Relaxed surfaces of CuGaSiTe4 (I-4)

Miller indices refer to the conventional cell with roughly a = 5.9 Å, c = 11.4 Å. A slab's termination, or an adsorbate's site, needn't be the most stable one. Unless it was free, the lattice is the bulk crystal's, which may come from another functional.

A (100) slab (3 Cu, 3 Ga, 3 Si and 12 Te atoms), relaxed in r2SCAN+rVV10:
21
Lattice="5.9861 0 0 0 11.2761 0 0 0 23.3747" pbc="T T F"
Te 1.422 6.992 7.037
Te 4.689 9.887 7.147
Si 0.108 8.336 8.555
Cu 2.651 6.072 9.005
Ga 3.348 10.822 9.089
Te 4.551 1.597 10.116
Te 1.495 4.124 10.085
Te 4.499 7.19 10.212
Te 1.416 9.758 10.313
Cu 0 0.136 11.687
Si 2.993 2.863 11.687
Ga 0 5.62 11.687
Te 4.57 9.758 13.062
Te 1.487 7.19 13.163
Te 1.435 1.597 13.259
Te 4.491 4.124 13.29
Ga 2.638 10.822 14.286
Cu 3.335 6.072 14.37
Si 5.878 8.336 14.82
Te 1.297 9.887 16.227
Te 4.564 6.992 16.337

A (100) slab with CO added as an adsorbate (1 C, 6 Cu, 6 Ga, 1 O, 6 Si and 24 Te atoms), relaxed in r2SCAN+rVV10 with the first 24 atoms held:
44
Lattice="-11.9721 0 0 -5.9861 -11.2761 0 0 0 23.3747" pbc="T T F"
Te -10.55 -4.284 5.787
Te -4.564 -4.284 5.787
Te -7.283 -1.389 5.897
Te -1.297 -1.389 5.897
Si -11.864 -2.94 7.305
Si -5.878 -2.94 7.305
Cu -9.321 -5.204 7.755
Cu -3.335 -5.204 7.755
Ga -8.624 -0.454 7.839
Ga -2.638 -0.454 7.839
Te -10.477 -7.152 8.835
Te -4.491 -7.152 8.835
Te -13.407 -9.679 8.866
Te -7.421 -9.679 8.866
Te -13.459 -4.086 8.962
Te -7.473 -4.086 8.962
Te -10.556 -1.518 9.063
Te -4.57 -1.518 9.063
Cu -11.972 -11.14 10.437
Cu -5.986 -11.14 10.437
Si -14.965 -8.414 10.437
Si -8.979 -8.414 10.437
Ga -11.972 -5.656 10.437
Ga -5.986 -5.656 10.437
Te -7.399 -1.534 11.795
Te -1.446 -1.522 11.775
Te -10.486 -4.095 11.906
Te -4.426 -4.124 11.908
Te -16.51 -9.704 12.011
Te -10.545 -9.666 12.008
Te -7.475 -7.157 12.041
Te -13.507 -7.112 12.033
Ga -9.341 -0.497 13.04
Ga -3.344 -0.434 13.033
Cu -8.631 -5.207 13.112
Cu -3.109 -5.634 13.522
Si -12.131 -2.969 13.523
Si -6.055 -2.957 13.521
C -4.102 -6.74 14.594
Te -13.46 -4.322 15.022
Te -10.72 -1.442 14.956
Te -4.701 -1.38 14.955
Te -7.362 -4.293 15.056
O -4.649 -7.428 15.314

A (100) slab (6 Cu, 6 Ga, 6 Si and 24 Te atoms), relaxed in r2SCAN+rVV10 with the first 24 atoms held:
42
Lattice="-11.9721 0 0 -5.9861 -11.2761 0 0 0 23.3747" pbc="T T F"
Te -10.55 -4.284 5.787
Te -4.564 -4.284 5.787
Te -7.283 -1.389 5.897
Te -1.297 -1.389 5.897
Si -11.864 -2.94 7.305
Si -5.878 -2.94 7.305
Cu -9.321 -5.204 7.755
Cu -3.335 -5.204 7.755
Ga -8.624 -0.454 7.839
Ga -2.638 -0.454 7.839
Te -10.477 -7.152 8.835
Te -4.491 -7.152 8.835
Te -13.407 -9.679 8.866
Te -7.421 -9.679 8.866
Te -13.459 -4.086 8.962
Te -7.473 -4.086 8.962
Te -10.556 -1.518 9.063
Te -4.57 -1.518 9.063
Cu -11.972 -11.14 10.437
Cu -5.986 -11.14 10.437
Si -14.965 -8.414 10.437
Si -8.979 -8.414 10.437
Ga -11.972 -5.656 10.437
Ga -5.986 -5.656 10.437
Te -7.413 -1.521 11.8
Te -1.422 -1.516 11.807
Te -10.491 -4.088 11.917
Te -4.506 -4.079 11.909
Te -16.525 -9.679 12.009
Te -10.541 -9.674 12.008
Te -7.477 -7.153 12.038
Te -13.472 -7.149 12.04
Ga -9.336 -0.453 13.036
Ga -3.356 -0.452 13.033
Cu -14.628 -5.204 13.112
Cu -8.633 -5.207 13.115
Si -12.086 -2.937 13.568
Si -6.107 -2.938 13.563
Te -10.676 -1.392 14.975
Te -4.7 -1.39 14.97
Te -13.412 -4.274 15.083
Te -7.423 -4.272 15.087

A (100) slab (6 Cu, 6 Ga, 6 Si and 24 Te atoms), relaxed in HSE06+D4 with the first 24 atoms held:
42
Lattice="-11.9721 0 0 -5.9861 -11.2761 0 0 0 23.3747" pbc="T T F"
Te -10.55 -4.284 5.787
Te -4.564 -4.284 5.787
Te -7.283 -1.389 5.897
Te -1.297 -1.389 5.897
Si -11.864 -2.94 7.305
Si -5.878 -2.94 7.305
Cu -9.321 -5.204 7.755
Cu -3.335 -5.204 7.755
Ga -8.624 -0.454 7.839
Ga -2.638 -0.454 7.839
Te -10.477 -7.152 8.835
Te -4.491 -7.152 8.835
Te -13.407 -9.679 8.866
Te -7.421 -9.679 8.866
Te -13.459 -4.086 8.962
Te -7.473 -4.086 8.962
Te -10.556 -1.518 9.063
Te -4.57 -1.518 9.063
Cu -11.972 -11.14 10.437
Cu -5.986 -11.14 10.437
Si -14.965 -8.414 10.437
Si -8.979 -8.414 10.437
Ga -11.972 -5.656 10.437
Ga -5.986 -5.656 10.437
Te -7.417 -1.555 11.757
Te -1.431 -1.555 11.757
Te -10.501 -4.06 11.865
Te -4.515 -4.06 11.865
Te -16.495 -9.677 12.007
Te -10.509 -9.677 12.007
Te -13.457 -7.168 12.016
Te -7.471 -7.168 12.016
Ga -9.327 -0.483 12.99
Ga -3.341 -0.483 12.99
Cu -14.653 -5.212 13.091
Cu -8.667 -5.212 13.091
Si -12.092 -2.933 13.508
Si -6.106 -2.933 13.508
Te -10.702 -1.387 14.915
Te -4.716 -1.387 14.915
Te -13.398 -4.246 15.04
Te -7.412 -4.246 15.04

A (100) slab with CO added as an adsorbate (1 C, 6 Cu, 6 Ga, 1 O, 6 Si and 24 Te atoms), relaxed in HSE06+D4 with the first 24 atoms held:
44
Lattice="-11.9721 0 0 -5.9861 -11.2761 0 0 0 23.3747" pbc="T T F"
Te -10.55 -4.284 5.787
Te -4.564 -4.284 5.787
Te -7.283 -1.389 5.897
Te -1.297 -1.389 5.897
Si -11.864 -2.94 7.305
Si -5.878 -2.94 7.305
Cu -9.321 -5.204 7.755
Cu -3.335 -5.204 7.755
Ga -8.624 -0.454 7.839
Ga -2.638 -0.454 7.839
Te -10.477 -7.152 8.835
Te -4.491 -7.152 8.835
Te -13.407 -9.679 8.866
Te -7.421 -9.679 8.866
Te -13.459 -4.086 8.962
Te -7.473 -4.086 8.962
Te -10.556 -1.518 9.063
Te -4.57 -1.518 9.063
Cu -11.972 -11.14 10.437
Cu -5.986 -11.14 10.437
Si -14.965 -8.414 10.437
Si -8.979 -8.414 10.437
Ga -11.972 -5.656 10.437
Ga -5.986 -5.656 10.437
Te -7.41 -1.572 11.738
Te -1.464 -1.563 11.711
Te -10.496 -4.063 11.848
Te -4.434 -4.106 11.858
Te -16.491 -9.691 12.007
Te -10.524 -9.653 12.006
Te -7.471 -7.168 12.014
Te -13.495 -7.126 12.007
Ga -9.336 -0.515 12.97
Ga -3.335 -0.448 12.97
Cu -8.662 -5.204 13.087
Cu -3.107 -5.61 13.476
Si -12.141 -2.964 13.451
Si -6.057 -2.949 13.453
C -4.14 -6.721 14.565
Te -10.741 -1.438 14.873
Te -4.703 -1.388 14.88
Te -13.447 -4.293 14.971
Te -7.351 -4.256 15.007
O -4.702 -7.383 15.282
